Relaxed structures from a DFT study of an adlayer of Me-amd on Sc/Si-terminated ScSi(010) (axes c < a < b)

They can include metastable forms and reference structures, such as a clean host or a free molecule. Learned potentials proposed many of the starting structures, and made any amorphous part.

A slab (C28H63N14Sc44Si44), relaxed in rev-vdW-DF2 with the first 44 atoms held:
193
Lattice="13.552 0 0 -4.034 11.804 0 0 0 27.5" pbc="T T F"
Sc 0.741 0.536 6
Sc 8.998 1.61 6
Sc 3.703 2.683 6
Sc 11.96 3.756 6
Sc 6.666 4.829 6
Sc 1.371 5.902 6
Sc 9.628 6.975 6
Sc 4.334 8.048 6
Sc -0.961 9.121 6
Sc 7.296 10.194 6
Sc 2.001 11.267 6
Si 3.388 0 6.562
Si 11.645 1.073 6.562
Si 6.35 2.146 6.562
Si 1.056 3.219 6.562
Si 9.313 4.292 6.562
Si 4.018 5.365 6.562
Si -1.276 6.439 6.562
Si 6.981 7.512 6.562
Si 1.686 8.585 6.562
Si 9.943 9.658 6.562
Si 4.649 10.731 6.562
Si 10.164 0 8.182
Si 4.869 1.073 8.182
Si -0.425 2.146 8.182
Si 7.832 3.219 8.182
Si 2.537 4.292 8.182
Si 10.794 5.365 8.182
Si 5.5 6.439 8.182
Si 0.205 7.512 8.182
Si 8.462 8.585 8.182
Si 3.167 9.658 8.182
Si -2.127 10.731 8.182
Sc 7.517 0.536 8.744
Sc 2.222 1.61 8.744
Sc 10.479 2.683 8.744
Sc 5.184 3.756 8.744
Sc -0.11 4.829 8.744
Sc 8.147 5.902 8.744
Sc 2.852 6.975 8.744
Sc -2.442 8.048 8.744
Sc 5.815 9.121 8.744
Sc 0.52 10.194 8.744
Sc 8.777 11.267 8.744
Sc 10.171 0.012 10.932
Sc -0.418 2.153 10.949
Sc 7.836 3.215 10.949
Sc 5.483 6.426 10.93
Sc 0.185 7.502 10.939
Sc 8.457 8.573 10.92
Sc 3.164 9.669 10.929
Sc -2.108 10.742 10.935
Sc 4.875 1.068 10.959
Sc 2.536 4.291 10.952
Sc 10.791 5.367 10.96
Si 7.512 0.544 11.517
Si 2.238 1.625 11.532
Si 10.48 2.703 11.524
Si 5.185 3.735 11.497
Si -0.116 4.818 11.53
Si 8.146 5.893 11.496
Si 2.822 6.977 11.485
Si -2.464 8.05 11.489
Si 5.811 9.12 11.474
Si 0.536 10.192 11.503
Si 8.802 11.263 11.478
Si 6.679 4.797 13.049
Si 4.279 8.085 13.038
Si -0.969 9.114 13.039
Si 7.342 10.153 13.038
Si 0.754 0.556 13.094
Si 8.977 1.631 13.079
Si 3.749 2.703 13.127
Si 1.363 5.888 13.107
Si 9.581 6.987 13.105
Si 2.033 11.256 13.142
Si 11.952 3.76 13.152
Sc 11.66 1.007 13.68
Sc 4.011 5.45 13.738
Sc -1.288 6.486 13.729
Sc 6.858 7.461 13.671
Sc 4.755 10.754 13.686
Sc -0.64 11.72 13.737
Sc 1.616 8.538 13.784
Sc 9.985 9.707 13.754
Sc 1.051 3.241 13.948
Sc 6.382 2.13 14.028
Sc 9.291 4.32 14.021
H 10.192 2.616 15.232
H 2.457 1.771 15.256
H 6.209 4.207 15.395
H 10.753 6.344 15.405
H 7.811 8.211 15.388
H 3.986 9.713 15.413
N 6.046 7.083 15.609
N 5.613 11.004 15.605
H 4.917 0.063 15.67
N -0.864 7.139 15.674
N -1.058 11.053 15.736
N 11.499 0.503 15.76
N 4.009 6.047 15.837
N 1.143 8.229 15.912
N -3.151 10.101 15.864
H 12.732 2.166 15.961
N 1.202 3.204 16.12
H 2.012 5.512 16.14
H 8.358 9.909 16.127
C 2.266 2.227 16.245
N 6.277 2.262 16.219
C 9.734 2.854 16.215
N 9.196 4.21 16.19
C -2.111 6.659 16.228
C 7.144 7.802 16.194
C 4.582 10.223 16.215
C 5.926 3.677 16.321
H 8.986 2.056 16.38
C 5.079 6.619 16.394
C 0.142 11.498 16.412
C 6.517 11.607 16.368
H -0.086 0.654 16.517
C 12.52 1.221 16.484
H 4.849 3.848 16.465
C 0.052 7.687 16.458
H 3.15 8.278 16.452
C -2.048 10.553 16.464
H 3.242 2.64 16.566
C 2.933 5.628 16.721
C 9.268 9.805 16.727
H 11.572 5.762 16.839
H 7.836 7.159 16.777
H 10.862 7.433 16.751
C 2.194 8.68 16.809
H 6.827 8.694 16.756
H 4.953 9.382 16.825
H 2.264 9.775 16.827
H 3.873 10.861 16.766
H 1.999 1.384 16.902
H 10.571 2.763 16.924
H 0.65 10.691 16.952
H 3.997 0.529 17.107
H 6.484 4.204 17.115
H 9.306 8.786 17.15
H 3.153 4.657 17.199
C 0.661 3.575 17.326
C 6.251 1.621 17.428
N -0.466 4.228 17.381
H 12.235 1.514 17.507
C 8.977 4.687 17.459
H 2.738 6.345 17.532
N 6.85 0.473 17.598
H 9.163 10.516 17.562
N 8.926 5.967 17.702
H 2.077 8.344 17.849
C 5.192 6.736 17.899
C 6.403 11.475 17.868
C -0.133 7.659 17.961
C -1.969 10.549 17.978
H 9.482 0.115 18.193
H 8.473 2.706 18.249
H 6.224 6.926 18.207
H -1.162 7.407 18.233
H 6.383 10.414 18.163
H 4.829 3.065 18.309
H 4.561 7.555 18.287
H -0.941 10.642 18.339
H 11.256 0.155 18.408
H 4.849 5.811 18.385
H 0.517 6.883 18.396
H 0.128 8.616 18.43
H -2.406 9.634 18.4
H -2.539 11.401 18.388
H 2.413 2.882 18.488
C 5.498 2.249 18.599
C 1.36 3.151 18.615
C 8.838 3.68 18.595
H 11.549 4.97 18.589
C -1.052 4.427 18.69
H 3.357 10.729 18.889
C 2.725 11.633 18.89
H 4.898 1.481 19.108
H 0.846 2.281 19.063
H 9.806 3.516 19.096
C 8.782 6.433 19.063
H 8.707 7.534 19.059
H 1.695 11.297 19.146
H 12.273 3.467 19.204
H 6.202 2.646 19.349
H 1.305 3.959 19.358
H 8.147 4.062 19.358
H -0.427 5.012 19.396
H 7.883 6.054 19.594
H 7.101 0.464 19.732
H 9.652 6.171 19.699

A slab (C28H63N14Sc44Si44), relaxed in rev-vdW-DF2 with the first 44 atoms held:
193
Lattice="13.552 0 0 -4.034 11.804 0 0 0 27.5" pbc="T T F"
Sc 0.741 0.536 6
Sc 8.998 1.61 6
Sc 3.703 2.683 6
Sc 11.96 3.756 6
Sc 6.666 4.829 6
Sc 1.371 5.902 6
Sc 9.628 6.975 6
Sc 4.334 8.048 6
Sc -0.961 9.121 6
Sc 7.296 10.194 6
Sc 2.001 11.267 6
Si 3.388 0 6.562
Si 11.645 1.073 6.562
Si 6.35 2.146 6.562
Si 1.056 3.219 6.562
Si 9.313 4.292 6.562
Si 4.018 5.365 6.562
Si -1.276 6.439 6.562
Si 6.981 7.512 6.562
Si 1.686 8.585 6.562
Si 9.943 9.658 6.562
Si 4.649 10.731 6.562
Si 10.164 0 8.182
Si 4.869 1.073 8.182
Si -0.425 2.146 8.182
Si 7.832 3.219 8.182
Si 2.537 4.292 8.182
Si 10.794 5.365 8.182
Si 5.5 6.439 8.182
Si 0.205 7.512 8.182
Si 8.462 8.585 8.182
Si 3.167 9.658 8.182
Si -2.127 10.731 8.182
Sc 7.517 0.536 8.744
Sc 2.222 1.61 8.744
Sc 10.479 2.683 8.744
Sc 5.184 3.756 8.744
Sc -0.11 4.829 8.744
Sc 8.147 5.902 8.744
Sc 2.852 6.975 8.744
Sc -2.442 8.048 8.744
Sc 5.815 9.121 8.744
Sc 0.52 10.194 8.744
Sc 8.777 11.267 8.744
Sc 4.866 1.087 10.922
Sc 0.224 7.511 10.926
Sc 8.468 8.584 10.934
Sc 3.182 9.65 10.919
Sc -2.13 10.74 10.932
Sc 10.193 0.006 10.955
Sc -0.447 2.141 10.973
Sc 7.822 3.217 10.952
Sc 2.533 4.305 10.966
Sc 10.774 5.352 10.957
Sc 5.472 6.431 10.955
Si 0.532 10.202 11.441
Si 7.535 0.537 11.47
Si 2.203 1.61 11.507
Si 10.474 2.688 11.537
Si 5.17 3.755 11.487
Si -0.122 4.831 11.529
Si 8.111 5.883 11.504
Si 2.846 6.974 11.51
Si -2.427 8.051 11.482
Si 5.834 9.123 11.494
Si 8.787 11.262 11.54
Si 9.6 6.971 13.026
Si 4.331 8.05 13.044
Si -0.904 9.164 13.034
Si 2.008 11.27 13.007
Si 8.997 1.605 13.088
Si 3.695 2.709 13.061
Si 6.594 4.81 13.12
Si 1.377 5.944 13.135
Si 7.338 10.167 13.136
Si 0.734 0.513 13.159
Si 11.921 3.766 13.155
Sc 3.434 0.054 13.702
Sc 6.315 2.068 13.714
Sc 1.064 3.233 13.732
Sc -1.268 6.525 13.708
Sc 6.935 7.481 13.719
Sc 4.631 10.693 13.69
Sc 1.717 8.691 13.756
Sc 10.064 9.551 13.788
Sc 11.628 0.998 14.015
Sc 9.153 4.361 13.951
Sc 3.977 5.398 14.084
H 10.252 5.827 15.048
H 10.248 2.389 15.296
H 7.809 2.082 15.477
H 8.337 7.688 15.583
H 6.023 10.894 15.618
N 5.85 1.356 15.665
N 6.28 7.282 15.711
N -2.746 8.883 15.722
N 4.008 10.269 15.667
N 3.721 0.534 15.792
N 1.41 3.411 15.836
N -1.225 7.131 15.814
N 1.848 9.513 15.787
H 9.167 10.238 15.788
H 1.694 0.104 15.924
H -0.605 2.92 15.869
N 3.595 4.128 15.894
N 4.052 6.784 15.911
H -0.22 9.425 15.886
H 5.662 4.535 15.957
H 0.072 5.502 15.99
C 10.188 5.342 16.06
H 2.014 6.496 16.092
N 11.458 0.918 16.208
N 8.976 4.574 16.184
H 11.129 4.787 16.21
C 7.13 1.665 16.26
C 10.602 2.09 16.305
C 5.245 10.572 16.343
C 4.831 0.945 16.406
C 7.528 7.627 16.353
C -1.982 8.046 16.428
C 2.942 9.96 16.396
C 2.524 3.691 16.529
C 5.189 7.157 16.475
C 9.875 9.703 16.466
C 2.554 0.253 16.595
H 7.655 0.77 16.624
C 0.244 2.972 16.569
C 4.845 4.215 16.624
C -0.446 6.221 16.643
C 0.634 9.45 16.572
H 11.088 2.984 16.723
H 10.188 6.231 16.704
C 2.864 6.741 16.738
H 7.482 8.615 16.837
H 9.678 1.904 16.881
H 5.681 9.707 16.855
H 0.356 1.962 16.999
H 7.089 2.456 17.025
H 5.156 3.25 17.025
H 7.872 6.854 17.064
H 9.237 9.11 17.123
H -3.222 10.489 17.082
H 5.171 11.401 17.068
H 0.329 6.731 17.239
H 2.648 7.701 17.224
H 0.601 8.556 17.218
H 0.506 10.324 17.218
H -1.361 11.146 17.21
H 2.286 1.076 17.273
H -0.052 3.659 17.383
H -1.067 5.648 17.352
C 11.702 0.4 17.467
C 8.61 4.458 17.506
H 4.822 4.928 17.459
H 2.918 5.977 17.53
N 7.808 10.928 17.656
C 4.891 0.977 17.921
N 7.374 4.253 17.859
C -2.016 8.155 17.941
C 3.026 10.111 17.903
C 2.467 3.588 18.045
C 5.344 7.341 17.972
H 10.706 4.549 18.225
H 5.805 8.305 18.23
H 3.133 11.168 18.191
H 5.877 1.274 18.291
H 4.156 1.694 18.309
H 6.033 6.56 18.334
H 10.549 7.844 18.324
H -1.882 9.202 18.253
H 3.922 9.598 18.274
H 4.63 0.004 18.363
H 11.85 2.399 18.401
H 2.076 2.621 18.393
H 1.76 4.347 18.421
H -1.255 7.545 18.434
H 2.155 9.7 18.423
H 3.436 3.77 18.519
H 4.399 7.248 18.515
C 9.676 4.594 18.594
C 11.731 1.345 18.666
H 8.071 9.338 18.985
C 8.038 10.441 18.998
H 9.557 5.546 19.141
H 12.557 1.067 19.338
H 10.8 1.254 19.254
H 9.549 3.79 19.335
C 7.057 4.078 19.258
H 5.964 3.977 19.369
H 8.998 10.781 19.442
H 7.508 3.166 19.706
H 7.24 10.73 19.712
H 7.369 4.926 19.901

A slab (C32H72N16Sc44Si44), relaxed in rev-vdW-DF2 with the first 44 atoms held:
208
Lattice="13.552 0 0 -4.034 11.804 0 0 0 27.5" pbc="T T F"
Sc 0.741 0.536 6
Sc 8.998 1.61 6
Sc 3.703 2.683 6
Sc 11.96 3.756 6
Sc 6.666 4.829 6
Sc 1.371 5.902 6
Sc 9.628 6.975 6
Sc 4.334 8.048 6
Sc -0.961 9.121 6
Sc 7.296 10.194 6
Sc 2.001 11.267 6
Si 3.388 0 6.562
Si 11.645 1.073 6.562
Si 6.35 2.146 6.562
Si 1.056 3.219 6.562
Si 9.313 4.292 6.562
Si 4.018 5.365 6.562
Si -1.276 6.439 6.562
Si 6.981 7.512 6.562
Si 1.686 8.585 6.562
Si 9.943 9.658 6.562
Si 4.649 10.731 6.562
Si 10.164 0 8.182
Si 4.869 1.073 8.182
Si -0.425 2.146 8.182
Si 7.832 3.219 8.182
Si 2.537 4.292 8.182
Si 10.794 5.365 8.182
Si 5.5 6.439 8.182
Si 0.205 7.512 8.182
Si 8.462 8.585 8.182
Si 3.167 9.658 8.182
Si -2.127 10.731 8.182
Sc 7.517 0.536 8.744
Sc 2.222 1.61 8.744
Sc 10.479 2.683 8.744
Sc 5.184 3.756 8.744
Sc -0.11 4.829 8.744
Sc 8.147 5.902 8.744
Sc 2.852 6.975 8.744
Sc -2.442 8.048 8.744
Sc 5.815 9.121 8.744
Sc 0.52 10.194 8.744
Sc 8.777 11.267 8.744
Sc -0.438 2.14 10.936
Sc 2.549 4.287 10.939
Sc 10.802 5.359 10.942
Sc 0.203 7.5 10.91
Sc 3.186 9.689 10.922
Sc -2.15 10.722 10.941
Sc 10.151 0.014 10.952
Sc 4.851 1.084 10.953
Sc 7.822 3.231 10.97
Sc 5.536 6.441 10.965
Sc 8.477 8.561 10.984
Si 7.494 0.567 11.51
Si 2.207 1.621 11.509
Si 10.466 2.705 11.496
Si 5.184 3.755 11.541
Si -0.095 4.812 11.488
Si 2.877 6.977 11.461
Si -2.453 8.016 11.453
Si 5.856 9.139 11.519
Si 0.51 10.2 11.474
Si 8.756 11.245 11.46
Si 8.174 5.891 11.564
Si 0.695 0.508 13.017
Si 1.391 5.89 13.041
Si 4.336 8.096 13.017
Si -1.008 9.079 13.005
Si 8.97 1.656 13.068
Si 3.669 2.691 13.115
Si 11.966 3.763 13.095
Si 6.684 4.794 13.123
Si 9.677 6.987 13.104
Si 7.388 10.162 13.135
Si 1.993 11.283 13.089
Sc 1.689 8.548 13.593
Sc 11.645 1.088 13.665
Sc -1.226 6.43 13.688
Sc -0.754 11.72 13.682
Sc 4.012 5.51 13.77
Sc 4.715 10.808 13.756
Sc 1.06 3.303 13.962
Sc 6.984 7.498 13.998
Sc 6.215 2.049 14.064
Sc 9.405 4.247 14.076
Sc 10.111 9.672 14.443
H 1.424 1.512 15.073
H 0.21 10.299 15.061
H 5.256 3.682 15.297
H -0.712 2.172 15.44
H 7.477 3.39 15.353
H 2.97 9.084 15.449
N 1.136 8.121 15.562
N -1.727 10.907 15.57
H 3.224 11.065 15.64
N 11.215 0.92 15.697
H 8.362 1.845 15.688
H 2.774 4.941 15.661
H 6.453 5.529 15.665
N 4.23 6.462 15.7
N -0.54 6.605 15.669
N 5.258 11.52 15.699
H 11.184 5.584 15.84
N 8.107 6.8 15.775
N 5.78 8.152 15.807
C -0.314 10.862 15.868
H 4.189 0.059 15.97
H 2.884 1.796 16.034
C 1.791 1.97 16.026
H 7.297 9.543 16.039
C 8.145 2.851 16.082
N 9.989 8.137 16.114
N 1.364 3.341 16.185
H -0.907 4.606 16.192
C 2.153 8.915 16.192
N 5.484 1.838 16.32
C 12.204 1.793 16.271
C 5.088 3.231 16.306
N 9.35 3.626 16.297
C -1.353 5.601 16.304
C 3.191 5.71 16.35
C 0.302 7.396 16.306
C 10.199 0.425 16.373
C 7.206 5.846 16.396
C 4.852 7.413 16.403
N 9.75 10.849 16.448
C 4.03 11.228 16.383
H 4.017 3.373 16.496
H 2.315 6.299 16.64
C 9.081 7.265 16.56
H -1.652 8.832 16.585
H 1.828 9.906 16.553
H 7.76 4.967 16.718
C 6.565 9.013 16.662
C -2.522 11.046 16.659
H 1.313 1.327 16.766
H 11.781 2.688 16.76
H -0.057 10.307 16.772
H 7.69 0.262 16.976
H 12.896 1.284 16.955
H 7.522 2.725 16.97
H 5.657 3.892 16.983
H 2.64 8.395 17.022
H 4.07 10.343 17.043
C -2.503 8.365 17.079
H 3.542 5.149 17.232
H 5.959 9.764 17.183
H 6.665 6.248 17.265
H 7.855 10.941 17.287
H -1.503 5.73 17.378
H 7.115 8.45 17.436
C 1.421 3.712 17.517
H -2.156 7.431 17.517
C 5.521 1.28 17.579
C 9.665 3.723 17.645
C 8.882 10.783 17.601
N 1.639 11.793 17.729
C 0.346 7.602 17.798
H 3.011 0.168 17.919
C 10.048 0.626 17.862
C 4.598 7.583 17.894
H -2.827 8.993 17.922
H 2.949 2.193 17.98
N 10.898 3.85 18.025
N 0.831 4.771 17.988
C 9.15 6.838 18.018
H 0.193 8.672 18.019
C -1.893 11.313 18.015
H 9.107 1.144 18.084
H 8.931 9.794 18.095
H 9.953 6.106 18.176
H 3.732 7.015 18.246
H 1.326 7.33 18.211
H 4.458 8.638 18.167
H 10.873 1.213 18.277
H -0.405 7.015 18.325
H 7.572 3.937 18.382
H 8.219 6.389 18.365
H 5.957 11.459 18.38
H 9.111 11.54 18.369
C 2.249 2.863 18.476
H 5.475 7.236 18.466
H -1.528 10.382 18.473
H 5.228 3.192 18.699
C 8.579 3.687 18.728
H 9.361 7.701 18.665
H -2.604 11.763 18.716
C 5.428 2.127 18.847
H 1.915 10.142 18.968
H 1.6 2.251 19.126
H 2.83 3.517 19.141
C 1.78 11.234 19.051
H 8.528 2.705 19.226
H 6.37 2.032 19.409
C 11.232 3.923 19.426
C 0.998 5.042 19.401
H 4.642 1.731 19.508
H -1.237 3.78 19.529
H 8.844 4.409 19.512
H 1.999 5.47 19.637
H 2.659 11.623 19.609
H 0.258 5.784 19.733
H 0.899 11.4 19.709
H 10.994 4.907 19.888
H 10.731 3.156 20.051
H 0.876 4.162 20.06

A slab (C32H72N16Sc44Si44), relaxed in rev-vdW-DF2 with the first 44 atoms held:
208
Lattice="13.552 0 0 -4.034 11.804 0 0 0 27.5" pbc="T T F"
Sc 0.741 0.536 6
Sc 8.998 1.61 6
Sc 3.703 2.683 6
Sc 11.96 3.756 6
Sc 6.666 4.829 6
Sc 1.371 5.902 6
Sc 9.628 6.975 6
Sc 4.334 8.048 6
Sc -0.961 9.121 6
Sc 7.296 10.194 6
Sc 2.001 11.267 6
Si 3.388 0 6.562
Si 11.645 1.073 6.562
Si 6.35 2.146 6.562
Si 1.056 3.219 6.562
Si 9.313 4.292 6.562
Si 4.018 5.365 6.562
Si -1.276 6.439 6.562
Si 6.981 7.512 6.562
Si 1.686 8.585 6.562
Si 9.943 9.658 6.562
Si 4.649 10.731 6.562
Si 10.164 0 8.182
Si 4.869 1.073 8.182
Si -0.425 2.146 8.182
Si 7.832 3.219 8.182
Si 2.537 4.292 8.182
Si 10.794 5.365 8.182
Si 5.5 6.439 8.182
Si 0.205 7.512 8.182
Si 8.462 8.585 8.182
Si 3.167 9.658 8.182
Si -2.127 10.731 8.182
Sc 7.517 0.536 8.744
Sc 2.222 1.61 8.744
Sc 10.479 2.683 8.744
Sc 5.184 3.756 8.744
Sc -0.11 4.829 8.744
Sc 8.147 5.902 8.744
Sc 2.852 6.975 8.744
Sc -2.442 8.048 8.744
Sc 5.815 9.121 8.744
Sc 0.52 10.194 8.744
Sc 8.777 11.267 8.744
Sc 10.164 0.015 10.95
Sc 4.849 1.079 10.945
Sc -0.442 2.148 10.941
Sc 2.543 4.294 10.928
Sc 10.806 5.362 10.935
Sc 0.206 7.507 10.921
Sc 3.181 9.683 10.927
Sc 7.827 3.233 10.959
Sc 5.532 6.451 10.958
Sc 8.485 8.571 10.98
Sc -2.146 10.722 10.956
Si 7.498 0.565 11.5
Si 2.197 1.617 11.496
Si 10.467 2.709 11.499
Si 5.184 3.765 11.518
Si -0.097 4.818 11.495
Si 8.175 5.897 11.534
Si 2.876 6.985 11.472
Si -2.445 8.025 11.467
Si 5.854 9.133 11.521
Si 0.506 10.197 11.485
Si 8.777 11.255 11.494
Si 3.662 2.698 13.048
Si 1.399 5.893 13.042
Si 4.332 8.089 13.042
Si -1.006 9.092 13.049
Si 0.712 0.548 13.064
Si 8.97 1.658 13.063
Si 11.955 3.777 13.102
Si 6.689 4.815 13.087
Si 9.688 6.953 13.078
Si 7.379 10.166 13.133
Si 2.001 11.281 13.09
Sc 1.643 8.555 13.633
Sc 11.635 1.104 13.674
Sc -1.211 6.427 13.705
Sc 4.713 10.795 13.71
Sc -0.735 11.731 13.71
Sc 4.011 5.492 13.791
Sc 6.23 2.077 13.961
Sc 1.063 3.328 13.983
Sc 7.024 7.461 13.982
Sc 9.369 4.24 14.125
Sc 10.029 9.624 14.265
H 2.309 1.981 15.064
H 7.596 3.393 15.084
H 5.266 3.956 15.152
H 0.633 11.268 15.343
H 12.657 2.312 15.438
H 2.193 9.779 15.483
N 1.029 8.076 15.593
N -1.487 11.152 15.637
N 11.08 0.985 15.669
N -0.525 6.441 15.713
N 4.214 6.426 15.743
H 4.076 9.766 15.658
N 5.254 11.435 15.658
H 2.475 5.22 15.818
H 6.533 5.348 15.837
N 8.166 6.631 15.758
N 5.877 8.01 15.787
H 8.026 1.803 15.879
H 7.507 9.275 15.886
H 1.018 1.242 16.023
C 1.758 2.049 16.041
C 8.01 2.903 16.018
C 4.846 3.435 16.043
H 3.749 3.501 15.975
H 11.177 5.468 15.977
N 9.977 8.092 15.957
N 5.352 2.078 16.072
C -0.134 11.052 16.127
N 1.209 3.371 16.236
C 2.004 8.939 16.187
N -3.665 10.837 16.245
C 12.05 1.86 16.259
N 9.288 3.493 16.326
H -0.938 4.465 16.261
C 0.262 7.289 16.347
H 2.954 8.419 16.343
H -1.647 8.847 16.252
C 4.236 10.657 16.297
C 10.129 0.378 16.355
C -1.344 5.471 16.395
C 4.928 7.333 16.417
H 3.301 11.226 16.446
C 3.12 5.83 16.477
C 7.279 5.766 16.516
C 9.147 7.187 16.483
H 0.072 10.035 16.47
C 6.746 8.857 16.56
C -2.416 11.065 16.605
H 2.571 1.794 16.739
H 7.23 3.14 16.74
H 11.624 2.717 16.804
C -2.449 8.372 16.828
H 12.763 1.329 16.895
H 5.187 4.05 16.892
H 2.454 6.569 16.922
H 7.923 10.913 16.862
H 0.093 11.764 16.917
H 7.833 4.959 16.987
H 6.231 9.704 17.019
H 1.725 9.446 17.125
C 5.471 1.598 17.345
H 3.447 5.169 17.293
H 6.739 6.294 17.317
H -2.051 7.457 17.258
H 4.519 10.233 17.276
C 8.902 10.764 17.303
H 7.273 8.321 17.366
H -1.448 5.628 17.471
N 6.222 0.558 17.59
C 1.066 3.631 17.593
C 9.533 3.527 17.683
H -2.724 9.011 17.678
C 0.277 7.522 17.839
H 8.91 9.782 17.812
C 10.022 0.462 17.858
C 4.687 7.502 17.911
C 9.299 6.828 17.954
H -0.045 8.559 18.042
H 0.692 1.512 18.071
H 3.849 2.867 18.147
N 10.695 3.914 18.132
N 1.118 4.831 18.084
H 10.028 6.014 18.079
H 3.692 7.913 18.133
C -1.961 11.177 18.053
H 9.029 11.535 18.08
H 2.557 0.339 18.242
H 8.983 0.647 18.154
H 1.289 7.414 18.246
H 10.666 1.252 18.26
H -1.208 10.406 18.271
H 6.286 11.309 18.32
H 7.792 2.329 18.351
H 4.725 6.518 18.406
H 8.358 6.486 18.396
H -0.371 6.838 18.389
H 5.432 8.152 18.382
C 4.718 2.287 18.482
H 9.64 7.688 18.542
C 0.869 2.468 18.561
C 8.443 3.141 18.688
H -2.777 11.055 18.77
H 7.799 4.013 18.909
H 2.949 10.958 18.926
C 2.228 11.794 18.917
H 5.386 2.977 19.027
H 4.374 1.543 19.215
H 1.733 2.351 19.235
H -0.001 2.688 19.197
H 1.253 11.371 19.246
C 1.181 4.966 19.524
H 8.896 2.832 19.636
C 10.921 4.053 19.55
H 6.581 0.698 19.709
H 11.871 4.587 19.704
H 1.303 6.026 19.794
H 2.046 4.425 19.96
H 11.016 3.079 20.078
H 0.287 4.601 20.068
H 10.141 4.63 20.089
